Relaxed structures: amorphous Zn50Sn38Ga12 oxide

A learned potential made each cell by melting and quenching, and DFT then relaxed it at 0 K.

A cell of the glass, with its volume free (Ga4O59Sn16Zn21), relaxed in r2SCAN+rVV10:
100
Lattice="10.7019 0 0 0 10.7019 0 0 0 10.7019" pbc="T T T"
O 5.964 0.55 0.051
Zn 3.939 4.078 0.643
O 4.444 5.843 0.628
O 1.984 10.227 0.571
O 0.017 4.697 0.734
O 8.69 7.216 0.735
Zn 3.168 7.152 0.867
Zn 10.266 2.756 0.989
Zn 6.13 6.689 0.96
Sn 7.089 2.052 1.065
O 1.287 7.39 1.116
Zn 5.048 9.717 1.129
Zn 8.853 5.342 1.286
O 3.116 2.556 1.497
O 6.494 8.509 1.527
Sn 8.426 9.101 1.696
O 8.546 3.31 1.789
O 7.831 0.356 2.217
Sn 1.583 9.104 2.199
O 10.286 9.93 2.181
O 6.878 5.456 2.254
Zn 0.684 6.01 2.314
O 3.556 8.549 2.319
Zn 4.151 1.459 2.732
O 6.011 2.391 2.751
O 0.108 2.345 2.92
Zn 1.949 3.049 3.028
O 5.24 10.612 3.021
O 9.587 5.519 3.191
O 8.646 8.037 3.369
Zn 5.908 4.165 3.461
O 1.775 4.893 3.505
O 1.659 10.601 3.562
Zn 4.895 8.785 3.732
Sn 9.333 3.556 3.832
O 0.991 7.787 3.801
Sn 10.395 0.516 3.894
Sn 7.654 6.365 3.885
Sn 6.853 0.761 4.03
O 3.147 2.158 4.269
O 5.726 7.067 4.253
O 8.683 1.668 4.4
O 7.62 4.342 4.586
Sn 10.09 7.941 4.979
O 9.432 9.847 5.094
Ga 2.442 0.658 5.191
O 5.083 4.439 5.248
Zn 2.362 8.38 5.231
O 3.707 9.728 5.159
O 6.586 9.927 5.442
O 5.88 1.767 5.496
O 10.42 3.952 5.465
Sn 1.444 5.087 5.451
O 2.939 6.602 5.612
O 8.44 6.939 5.649
O 0.667 1.011 5.65
Sn 4.866 6.291 5.938
Zn 3.991 2.9 5.995
Zn 6.785 3.329 6.175
O 0.16 6.369 6.338
Zn 7.653 8.598 6.439
O 0.821 8.831 6.362
Sn 4.99 10.572 6.574
O 3.466 1.136 6.732
O 2.523 4.054 6.713
Zn 10.403 10.473 6.834
O 5.957 7.692 6.882
Zn 9.429 4.783 7.048
O 7.613 4.291 7.543
O 9.204 8.486 7.766
O 9.223 0.654 8.008
O 6.169 0.8 8.041
O 4.503 5.986 8.017
Sn 0.558 7.62 8.003
O 4.075 9.345 7.971
O 4.732 3.436 8.148
Ga 3.119 4.717 8.346
O 10.52 3.945 8.446
O 1.845 6.2 8.743
Zn 9.837 2.278 8.817
Zn 6.241 4.69 8.831
Sn 5.209 7.817 8.764
O 6.894 9 9.044
O 1.15 9.281 8.996
Sn 7.725 0.125 9.221
O 10.026 6.47 9.158
Sn 5.017 1.844 9.322
O 3.32 0.921 9.545
Sn 8.443 7.658 9.494
Ga 2.886 9.783 9.548
O 6.679 6.497 9.61
Ga 0.632 5.028 9.704
O 2.423 3.956 9.911
O 8.193 1.877 10.103
O 0.251 1.598 10.375
O 4.125 8.519 10.354
O 8.982 9.653 10.442
Zn 0.161 10.339 10.451
Zn 2.1 2.012 10.57
O 5.761 3.264 10.619

A cell of the glass, with its volume free (Ga6O59Sn15Zn20), relaxed in r2SCAN+rVV10:
100
Lattice="10.7271 0 0 0 10.7271 0 0 0 10.7271" pbc="T T T"
O 8.163 1.6 0.014
O 2.508 1.449 0.138
Sn 10.262 8.219 0.108
O 6.299 8.663 0.333
O 3.748 6.562 0.55
O 1.16 9.391 0.528
O 0.241 4.435 0.703
Sn 1.945 5.641 0.744
O 10.672 1.165 0.9
Zn 3.6 3.144 0.9
Ga 9.262 4.974 0.981
Zn 6.535 4.481 1.127
O 9.43 6.804 1.385
O 9.007 9.341 1.408
O 5.445 2.943 1.54
O 3.572 9.03 1.489
Sn 8.843 0.628 1.642
Sn 5.326 10.047 1.615
Zn 7.565 7.902 1.794
Zn 1.597 1.443 1.948
O 1.258 7.101 2.046
O 6.401 6.147 2.122
O 2.796 4.456 2.155
Zn 4.602 6.979 2.238
O 6.877 0.628 2.252
O 8.314 4.217 2.394
O 4.373 0.572 2.872
Sn 2.111 8.748 2.871
O 5.946 8.621 2.97
Ga 10.408 6.802 3.165
O 1.681 10.639 3.227
O 1.114 2.535 3.434
O 9.341 1.333 3.453
Sn 5.69 1.979 3.478
O 0.073 5.071 3.637
Zn 9.718 3.295 3.732
Ga 1.737 4.241 3.676
Sn 7.338 5.417 3.849
O 8.63 7.064 3.818
O 3.501 7.556 3.811
O 5.838 4.037 4.012
O 0.453 8.292 4.116
Zn 0.233 0.869 4.324
Zn 3.048 0.674 4.564
O 3.955 2.367 4.629
Sn 5.084 8.391 4.819
O 2.798 4.971 4.995
Zn 8.115 8.409 5.018
O 8.446 4.235 5.058
O 6.29 6.638 5.139
O 6.643 1.648 5.246
Ga 4.364 4.049 5.19
O 3.815 9.854 5.459
O 6.643 9.372 5.581
O 1.349 0.559 5.866
O 10.723 3.156 5.909
Ga 0.3 8.192 5.959
Zn 7.411 3.086 6.22
Zn 2.54 6.447 6.233
Zn 9.861 4.883 6.274
O 0.217 6.417 6.422
O 9.418 8.977 6.379
Zn 6.411 0.277 6.558
O 4.394 7.523 6.616
O 5.087 4.483 6.827
Sn 1.135 2.105 7.041
O 1.813 8.293 6.954
Sn 6.058 6.383 7.225
O 7.903 5.65 7.315
Sn 3.434 9.314 7.391
O 4.829 0.126 7.8
O 2.9 2.575 7.858
O 2.442 5.531 7.904
O 7.875 2.902 8.041
O 6.723 8.09 8.199
Sn 8.597 8.862 8.199
O 7.609 10.632 8.194
Zn 0.614 6.236 8.378
O 10.245 4.584 8.522
Sn 3.874 4.383 8.568
O 2.271 10.675 8.627
Ga 8.385 4.566 8.715
O 0.124 1.811 8.813
Zn 8.702 1.394 8.893
O 5.365 5.717 9.042
Sn 3.8 1.201 9.211
O 4.059 8.63 9.184
Zn 5.964 9.707 9.234
O 9.335 7.358 9.265
O 10.005 9.871 9.409
O 4.892 2.867 9.57
Zn 0.614 3.537 9.751
Sn 0.832 0.292 10.056
O 1.149 7 10.116
Zn 5.261 7.258 10.141
O 2.551 4.142 10.181
O 5.186 0.359 10.531
O 7.902 4.744 10.479
Zn 2.73 8.346 10.515
Zn 6.332 1.999 10.724

A cell of the glass, with its volume free (Ga4O59Sn16Zn21), relaxed in r2SCAN+rVV10:
100
Lattice="10.6533 0 0 0 10.6533 0 0 0 10.6533" pbc="T T T"
O 10.346 3.543 0.104
Sn 3.803 5.399 0.2
Zn 6.841 8.897 0.227
Sn 10.587 5.57 0.437
Sn 3.531 8.616 0.386
O 8.116 1.948 0.503
Zn 7.238 5.918 0.527
O 8.623 9.459 0.595
Sn 1.629 3.096 0.752
O 0.062 7.42 1.023
O 5.164 9.504 1.009
O 5.264 2.1 1.128
O 2.193 9.929 1.07
O 5.611 5.119 1.283
Sn 9.137 0.473 1.495
O 8.766 5.314 1.541
O 3.37 3.872 1.572
O 3.596 6.965 1.619
O 6.872 7.46 1.704
Zn 5.244 0.449 1.996
Zn 8.542 3.435 1.974
O 0.786 4.647 2.094
Ga 5.34 3.542 2.247
O 1.617 1.842 2.266
O 7.242 0.173 2.528
Zn 5.257 6.707 2.589
Zn 10.373 8.163 2.742
O 10.549 10.101 2.682
O 9.522 1.994 2.8
Zn 6.98 8.974 2.915
Sn 1.846 10.626 2.969
O 6.985 3.212 3.218
Zn 3.053 2.705 3.307
Zn 8.156 6.287 3.336
O 3.823 0.791 3.386
O 8.645 8.184 3.732
O 0.84 7.028 3.854
Zn 7.124 1.373 4.047
Sn 0.554 5.099 4.03
O 4.607 3.756 4.07
O 5.343 8.924 4.081
O 6.328 6.154 4.217
O 9.246 4.949 4.374
O 2.581 9.382 4.439
Ga 10.024 1.483 4.473
O 2.042 3.878 4.539
O 1.057 0.816 4.779
Zn 6.453 4.18 4.887
Zn 2.261 7.548 4.97
O 8.625 0.451 5.084
Ga 8.684 9.251 5.239
Sn 4.313 10.504 5.185
O 3.76 6.407 5.381
O 5.933 1.001 5.52
O 10.469 2.852 5.647
Sn 5.54 7.549 5.554
Sn 3.538 4.449 5.729
O 7.236 8.601 6.208
O 10.222 9.088 6.241
Zn 1.463 9.958 6.215
O 0.579 5.55 6.331
O 3.065 0.856 6.427
Ga 1.442 1.988 6.414
Sn 9.411 4.471 6.442
O 7.515 3.781 6.503
O 4.515 9.025 6.688
O 5.058 3.792 6.763
O 1.806 8.013 6.861
O 8.834 6.399 6.95
Zn 6.87 1.654 7.108
O 2.396 3.472 7.243
O 5.918 6.455 7.194
Sn 10.613 7.37 7.463
O 0.781 0.699 7.697
Zn 9.655 10.336 7.808
Sn 7.451 7.604 8.009
O 10.116 3.594 8.128
Zn 3.237 8.161 8.089
O 8.415 1.062 8.151
Sn 6.266 4.672 8.165
Zn 1.147 4.606 8.358
Zn 5.14 10.21 8.378
O 5.42 1.438 8.532
Zn 3.825 2.613 8.474
O 9.158 8.505 8.544
O 0.094 6.175 9.098
O 6.33 8.876 9.052
O 7.364 3.395 9.229
O 0.899 9.024 9.209
O 7.261 6.078 9.326
O 3.414 9.823 9.299
Sn 9.194 2.403 9.449
O 4.63 4.308 9.354
Sn 1.584 0.176 9.606
O 3.698 7.123 9.669
O 2.42 1.989 9.869
Zn 6.257 2.111 10.203
O 1.912 4.828 10.263
Zn 10.068 8.622 10.328
O 10.462 0.895 10.444

A cell of the glass, with its volume free (Ga6O59Sn15Zn20), relaxed in r2SCAN+rVV10:
100
Lattice="10.6729 0 0 0 10.6729 0 0 0 10.6729" pbc="T T T"
O 9.125 3.758 0.345
O 10.255 9.048 0.336
O 10.53 6.187 0.409
O 2.541 7.845 0.617
Sn 7.195 10.51 0.696
Ga 0.204 4.354 0.775
O 5.049 6.33 0.827
O 1.198 1.084 1.143
O 7.927 6.869 1.072
O 6.28 3.876 1.217
Zn 10.103 0.522 1.329
Zn 5.321 2.162 1.314
O 6.03 8.982 1.366
Ga 9.206 8.076 1.609
O 3.744 10.377 1.589
O 3.515 2.509 1.777
Zn 7.972 3.208 1.761
Zn 3.562 6.995 2.03
O 8.603 9.873 2.128
O 2.453 5.453 2.358
Zn 6.443 5.589 2.387
O 6.293 0.695 2.451
O 9.021 1.763 2.609
O 0.158 4.175 2.564
Sn 2.384 0.693 2.685
Ga 5.065 9.7 2.826
O 10.145 7.55 3.09
Sn 3.349 3.814 3.355
O 7.715 4.087 3.53
O 4.165 8.111 3.524
Sn 0.803 5.817 3.567
O 1.435 9.779 3.644
Sn 7.888 0.475 3.737
O 4.999 4.934 3.73
Zn 9.616 3.302 3.834
O 6.831 6.889 3.797
O 2.111 2.224 3.918
O 3.88 10.566 4.178
Zn 8.464 6.42 4.511
Ga 10.581 8.955 4.476
O 4.809 2.493 4.552
O 9.915 5.198 4.742
O 1.369 7.34 4.734
O 6.693 9.811 4.663
O 2.109 4.63 4.801
Zn 5.236 6.807 4.836
O 9.559 10.631 4.846
Sn 6.413 3.707 4.99
Sn 2.811 8.807 4.98
O 7.587 1.874 5.232
O 9.226 8.034 5.596
O 10.277 2.736 5.723
Zn 1.555 2.913 5.701
Sn 4.244 1.019 5.796
Ga 7.592 8.898 6.03
O 3.715 7.27 6.109
O 7.73 5.006 6.219
Zn 2.363 5.901 6.268
O 1.188 9.238 6.292
O 5.255 4.614 6.382
Sn 9.143 1.136 6.526
O 2.38 1.361 6.508
Sn 9.548 4.419 6.721
O 6.373 7.7 6.7
O 3.817 9.891 6.748
O 0.496 5.737 6.943
Zn 0.057 7.623 6.9
O 5.109 1.946 7.341
O 8.163 10.177 7.344
O 2.321 3.998 7.406
Zn 6.482 5.907 7.528
Zn 4.724 8.317 7.549
O 8.538 2.615 7.702
Sn 1.891 10.547 7.776
Sn 4.227 3.776 7.872
O 10.562 0.442 8.019
O 9.894 4.551 8.707
Ga 1.111 4.787 8.659
O 4.69 5.548 8.714
O 10.013 7.956 8.652
O 1.926 6.372 9.048
Zn 4.862 1.2 9.124
O 1.87 9.11 9.112
Sn 9.304 9.777 9.079
O 3.013 0.696 9.357
O 7.115 6.046 9.377
Zn 9.016 2.592 9.509
O 4.784 8.38 9.478
O 4.295 3.104 9.751
Zn 3.624 6.745 9.861
O 7.563 9.133 9.909
Sn 0.861 7.695 10.141
O 1.35 3.699 10.199
Zn 8.814 5.653 10.154
O 8.914 0.725 10.358
Zn 5.492 4.659 10.353
O 6.136 1.201 10.473
Zn 3.285 9.605 10.516
Zn 2.506 2.211 10.622
Sn 6.383 7.58 10.561

A cell of the glass, with its volume free (Ga4O58Sn16Zn20), relaxed in r2SCAN+rVV10:
98
Lattice="10.5966 0 0 0 10.5966 0 0 0 10.5966" pbc="T T T"
Zn 1.656 2.355 0.033
Sn 7.491 9.125 0.137
O 8.576 5.423 0.364
Zn 5.72 6.412 0.45
Sn 2.815 10.22 0.476
O 3.855 6.164 0.656
O 9.056 10.26 0.868
O 1.027 9.424 1.021
Zn 3.545 4.289 1.08
O 8.043 2.773 1.173
O 5.754 4.131 1.167
Zn 10.007 3.566 1.265
O 9.863 7.558 1.339
Zn 5.134 0.869 1.583
O 2.861 2.591 1.596
O 7.057 7.417 1.579
O 6.294 9.867 1.611
O 0.261 1.784 1.892
Zn 9.013 1.097 2.212
Sn 8.715 6.277 2.312
Zn 2.98 6.767 2.259
O 3.254 0.116 2.379
O 4.141 8.241 2.685
Ga 5.95 8.447 2.746
Sn 10.564 8.922 2.73
Sn 6.694 3.374 2.808
O 9.962 4.689 2.859
O 2.413 5.056 2.901
O 5.852 1.608 3.113
Sn 1.903 1.706 3.076
O 7.348 5.304 3.335
O 1.588 7.787 3.365
O 8.308 2.38 3.714
O 9.319 10.254 3.794
Zn 0.915 5.732 3.935
O 9.47 7.506 3.853
O 1.3 10.406 3.938
Sn 2.984 9.218 4.039
Zn 3.7 4.446 4.159
O 5.534 4.005 4.384
O 6.616 7.909 4.381
O 3.231 2.279 4.568
O 0.749 2.597 4.597
Zn 4.93 1.414 4.839
Sn 9.551 3.589 4.793
O 4.458 6.493 4.806
Zn 8.395 8.646 4.91
O 4.556 10.075 4.891
Sn 6.381 5.813 5.092
Zn 7.793 1.027 5.164
Zn 10.575 0.67 5.256
O 10.403 5.27 5.432
O 7.882 4.364 5.814
O 2.607 4.79 5.791
Zn 5.733 8.985 5.944
O 2.511 8.416 6.034
O 9.294 1.947 6.135
O 7.547 9.865 6.116
O 6.264 1.683 6.239
Sn 2.16 2.804 6.261
Sn 3.393 6.562 6.476
O 1.499 0.789 6.55
O 7.518 6.844 6.649
Zn 9.208 5.87 6.802
O 5.529 5.031 6.955
Sn 6.714 3.346 7.159
O 4.963 7.731 7.312
O 3.721 2.675 7.523
O 0.765 3.434 7.522
Sn 2.238 9.857 7.528
O 4.112 10.452 7.816
Zn 7.958 10.423 7.888
Ga 6.332 6.622 8.096
Zn 9.851 2.387 8.221
O 2.813 5.997 8.291
O 10.092 5.906 8.443
O 8.226 3.553 8.498
O 9.573 0.522 8.587
O 1.029 8.801 8.626
Ga 4.517 1.454 8.71
Zn 4.24 4.356 8.66
Zn 5.112 9.14 8.935
O 5.853 2.724 8.977
Sn 1.107 4.77 9.003
O 6.688 10.34 9.291
O 6.009 5.277 9.397
O 6.367 7.754 9.639
O 9.076 8.411 9.57
O 1.607 0.594 9.742
O 2.766 3.848 9.83
Sn 10.471 9.946 9.915
Zn 2.616 7.11 9.981
O 0.043 3.341 10.064
Ga 9.827 6.735 10.119
O 3.557 8.74 10.051
Sn 7.232 3.862 10.259
O 4.278 0.899 10.47
O 1.016 6.172 10.493

A cell of the glass, with its volume free (Ga6O60Sn15Zn21), relaxed in r2SCAN+rVV10:
102
Lattice="10.7136 0 0 0 10.7136 0 0 0 10.7136" pbc="T T T"
O 3.566 9.344 0.048
O 7.068 4.756 0.092
Zn 9.085 5.364 0.111
O 6.825 0.687 0.207
Sn 1.495 5.091 0.164
Zn 2.409 1.817 0.447
O 2.996 3.719 0.46
Ga 3.949 7.59 0.527
Sn 6.879 2.736 0.63
Zn 9.97 2.245 0.851
O 4.7 5.966 0.922
Ga 6.527 6.463 0.878
Zn 9.631 8.473 0.898
O 10.455 4.173 1.02
O 8.402 6.924 1.113
O 5.894 8.229 1.31
Zn 6.838 9.959 1.399
Zn 2.367 9.704 1.564
O 0.549 9.216 1.733
Zn 4.046 4.393 1.986
O 1.184 6.085 2.036
O 2.781 0.832 2.082
O 5.669 3.251 2.247
O 8.537 9.521 2.202
O 8.205 2.734 2.262
O 3.406 8.054 2.433
O 10.369 1.201 2.496
O 1.769 3.531 2.74
O 6.484 6.144 3.015
Sn 0.067 4.583 3.06
Zn 8.457 7.152 3.131
O 5.62 10.095 3.067
Sn 5.422 8.043 3.265
Sn 10.193 9.908 3.331
O 8.897 5.191 3.401
Zn 4.576 0.936 3.503
Sn 1.53 1.722 3.49
Sn 7.124 4.177 3.469
Sn 2.265 6.752 3.565
O 3.76 5.462 3.664
Ga 9.095 1.909 3.861
O 10.039 7.982 3.949
O 10.605 2.938 4.424
O 0.976 0.054 4.47
O 3.269 1.865 4.524
O 7.177 8.268 4.496
Zn 7.03 10.301 4.511
O 8.856 0.212 4.656
O 0.802 5.586 4.74
O 7.882 2.864 4.912
O 5.747 4.094 5.011
O 4.546 7.68 5.022
O 1.869 8.082 4.97
O 5.775 0.898 5.181
Sn 4.683 5.673 5.484
Sn 0.093 7.491 5.768
Zn 0.788 3.868 5.99
Ga 7.577 7.399 6.115
Zn 3.287 8.787 6.063
Sn 6.324 2.489 6.229
Ga 3.309 1.595 6.338
O 9.152 6.493 6.275
O 3.002 5.346 6.386
Zn 0.797 0.144 6.48
O 10.365 9.269 6.564
O 1.579 2.18 6.707
O 6.168 6.34 6.791
O 2.899 10.522 6.821
Zn 8.726 10.237 6.998
O 4.593 2.503 7.237
O 7.463 8.763 7.395
O 10.299 3.749 7.632
O 7.286 3.766 7.581
O 0.943 6.818 7.564
O 7.325 1.158 7.665
O 9.953 0.896 7.824
O 3.678 8.033 7.873
Zn 10.092 5.626 8.035
Zn 5.612 8.356 8.143
Sn 8.822 2.536 8.185
Sn 2.857 6.126 8.212
Zn 1.215 2.53 8.605
O 5.188 10.213 8.589
O 4.579 5.079 8.666
Sn 6.535 5.318 8.716
O 1.93 4.389 8.928
O 8.422 5.982 8.891
Sn 3.209 10.125 8.91
O 1.325 9.62 8.998
Ga 6.125 0.921 9.17
Zn 3.912 3.288 9.174
Zn 8.136 7.92 9.164
O 3.047 1.402 9.333
Zn 0.586 7.91 9.309
Zn 10.548 0.001 9.545
O 6.284 7.212 9.62
O 5.674 2.626 9.741
O 9.538 9.033 9.761
O 0.007 6.202 10.051
O 8.607 2.637 10.151
O 2.55 6.781 10.161
O 0.581 1.651 10.281
